Relaxed surfaces of Nb3NiSi3 (C2/m)

Miller indices refer to the conventional cell with roughly a = 9.5 Å, b = 3.6 Å, c = 12.4 Å, beta = 110.2°. A slab's termination, or an adsorbate's site, needn't be the most stable one. Unless it was free, the lattice is the bulk crystal's, which may come from another functional.

A (313) slab (36 Nb, 12 Ni and 36 Si atoms), relaxed in PBEsol:
84
Lattice="7.2307 0 0 -1.8286 15.5888 0 0 0 25.1759" pbc="T T F"
Si 1.872 13.319 7.346
Nb 3.591 2.409 7.742
Nb 0.871 11.042 7.849
Si 0.875 15.509 7.772
Si 1.129 3.258 7.914
Si 5.024 4.644 7.939
Ni 6.192 2.694 8.036
Nb 3.398 15.236 8.196
Ni -0.045 5.198 8.329
Si 3.631 7.537 8.37
Nb 0.893 7.932 8.505
Si 2.772 9.676 8.676
Nb 2.663 5.225 8.823
Nb 3.448 12.157 9.027
Si -1.103 11.841 9.076
Nb 0.749 0.871 9.212
Nb 5.316 9.431 9.355
Si 5.33 14.007 9.398
Ni 3.446 0.791 9.782
Si 5.489 1.652 9.816
Nb 0.781 13.653 9.783
Si 2.47 2.874 9.97
Ni 4.566 3.721 10.045
Nb 5.29 6.378 10.021
Si 0.751 6.043 10.268
Nb -0.028 3.623 10.535
Nb 0.786 10.592 10.601
Si -0.194 8.161 10.729
Nb 2.558 7.882 10.945
Si 3.55 10.271 10.969
Nb 3.436 14.831 11.066
Si 2.56 12.394 11.379
Ni -1.151 14.757 11.449
Nb 5.336 12.093 11.585
Si 2.716 0 11.665
Si 6.973 1.233 11.742
Nb 2.531 4.802 11.807
Ni 1.773 2.08 11.88
Si 5.271 4.462 12.052
Nb 4.474 2.03 12.313
Si 4.275 6.6 12.396
Nb 5.31 9.012 12.429
Nb -0.175 6.264 12.746
Si 0.86 8.676 12.78
Nb 0.661 13.247 12.863
Si -0.136 10.815 13.124
Ni 3.363 13.197 13.296
Nb 2.604 10.475 13.368
Si 5.393 14.044 13.434
Si 2.419 15.276 13.511
Nb -0.2 3.184 13.591
Ni 6.286 0.52 13.727
Si 2.575 2.883 13.797
Nb 1.699 0.446 14.11
Si 1.585 5.006 14.207
Nb 2.577 7.395 14.23
Si 5.329 7.116 14.447
Nb 4.349 4.685 14.575
Nb 5.163 11.654 14.641
Si 4.384 9.233 14.907
Ni 0.569 11.555 15.131
Nb -0.155 8.899 15.155
Si 2.665 12.403 15.206
Nb 4.354 1.624 15.393
Si -0.354 13.625 15.36
Ni 1.689 14.486 15.394
Si 7.036 1.27 15.778
Nb -0.18 5.846 15.821
Nb 4.386 14.406 15.964
Nb 1.687 3.12 16.149
Si 6.238 3.436 16.1
Nb 2.472 10.052 16.352
Si 2.363 5.601 16.5
Nb 4.242 7.344 16.671
Si 1.504 7.74 16.806
Ni 5.18 10.079 16.847
Nb 1.737 0.041 16.98
Ni -1.057 12.583 17.14
Si 0.111 10.633 17.237
Nb 4.264 4.234 17.327
Si 4.006 12.019 17.261
Nb 1.544 12.868 17.434
Si 2.431 15.356 17.404
Si 3.263 1.958 17.83

A (10-1) slab (18 Nb, 6 Ni and 18 Si atoms), relaxed in PBEsol:
42
Lattice="3.6317 0 0 0 12.7574 0 0 0 26.959" pbc="T T F"
Si 0 8.675 7.373
Ni 0 6.474 7.801
Nb 1.816 10.557 7.837
Nb 0 3.319 8.098
Si 1.816 5.254 8.143
Si 0 12.257 8.367
Nb 1.816 1.144 9.03
Nb 1.816 7.831 9.314
Si 0 9.754 9.518
Si 1.816 3.605 9.94
Nb 0 5.504 10.276
Ni 0 2.486 10.608
Si 0 0.204 10.814
Nb 1.816 11.066 10.791
Si 1.816 6.668 11.706
Nb 0 8.592 11.853
Ni 1.816 4.461 12.066
Nb 1.816 1.383 12.307
Si 0 3.381 12.689
Si 1.816 9.986 13.132
Nb 0 11.824 13.295
Nb 0 5.876 13.664
Si 1.816 7.715 13.828
Si 0 1.563 14.27
Nb 1.816 3.56 14.652
Ni 1.816 0.482 14.893
Nb 0 9.109 15.106
Si 1.816 11.033 15.253
Si 0 4.739 16.145
Nb 1.816 6.634 16.168
Ni 0 2.457 16.351
Nb 0 12.196 16.683
Si 1.816 1.338 17.019
Si 0 7.946 17.441
Nb 1.816 9.869 17.645
Nb 1.816 3.799 17.929
Si 0 5.444 18.592
Si 1.816 12.446 18.816
Nb 0 1.624 18.861
Nb 1.816 7.144 19.122
Ni 0 11.227 19.158
Si 0 9.025 19.586

A (11-6) slab (36 Nb, 12 Ni and 36 Si atoms), relaxed in PBEsol:
84
Lattice="5.0896 0 0 -1.5818 22.1355 0 0 0 26.979" pbc="T T F"
Si 2.507 2.295 7.777
Nb 2.586 4.805 7.764
Si 0.021 5.7 7.782
Nb -0.132 3.093 8.469
Nb 3.833 0.127 8.657
Si -0.45 20.666 8.681
Si 2.475 19.635 8.921
Ni 1.32 0.739 9.031
Ni 2.417 17.427 8.982
Nb 1.169 7.568 9.434
Nb -0.302 18.18 9.526
Si 3.66 8.639 9.558
Si 1.141 5.05 9.78
Si 1.009 15.931 9.791
Nb 3.616 15.334 9.997
Nb 3.636 5.932 10.103
Si 3.7 12.792 10.14
Nb 2.56 2.906 10.358
Ni 0.983 20.35 10.506
Si 4.893 1.516 10.563
Nb 1.033 13.561 10.869
Si 2.729 0.344 10.99
Ni -0.008 3.663 11.075
Nb -0.248 10.576 11.13
Si 2.235 11.287 11.212
Nb 3.474 21.061 11.173
Nb 2.379 18.191 11.403
Si -0.22 7.986 11.509
Nb 2.279 8.786 11.915
Si -0.233 19.012 11.879
Si 2.266 15.675 12.041
Nb 1.215 5.878 12.201
Ni 1.178 1.1 12.341
Si 3.483 4.451 12.352
Nb -0.295 16.406 12.405
Si 1.442 3.229 12.808
Nb 3.509 13.44 12.817
Ni 3.767 6.578 12.879
Nb 3.72 1.807 13.017
Si 3.524 10.881 13.289
Si 0.837 14.221 13.291
Nb 1.068 21.059 13.281
Nb 0.951 11.665 13.698
Si 1.182 18.503 13.688
Si -1.505 21.843 13.69
Nb -0.119 8.782 13.962
Ni -0.166 4.011 14.1
Si 2.159 7.36 14.171
Nb 3.6 19.285 14.162
Si 0.118 6.138 14.627
Ni 2.423 9.489 14.638
Nb 2.314 16.318 14.574
Nb 2.386 4.711 14.778
Si -0.247 17.05 14.938
Nb 1.322 1.803 15.064
Si 2.252 13.713 15.1
Si 3.822 2.603 15.47
Nb -0.36 14.533 15.576
Nb 3.849 0.013 15.849
Nb 3.635 11.664 15.806
Si -0.216 21.437 15.767
Ni 3.609 6.927 15.904
Si 0.872 10.245 15.989
Nb 0.987 19.163 16.11
Si 3.798 9.073 16.416
Ni 1.037 12.375 16.473
Nb 1.042 7.683 16.621
Si 3.409 19.932 16.839
Nb -0.035 4.657 16.876
Nb 3.493 17.391 16.982
Si 2.46 5.539 17.199
Si 1.01 16.794 17.188
Si -0.059 1.95 17.421
Nb 2.432 3.021 17.545
Nb 2.322 14.545 17.453
Ni 2.281 9.85 17.948
Ni -0.398 15.297 17.997
Si -0.456 13.09 18.058
Nb -0.232 10.462 18.322
Si 2.469 12.059 18.298
Nb 3.733 7.496 18.51
Si 3.58 4.889 19.197
Nb 1.015 5.784 19.215
Si 1.094 8.294 19.202
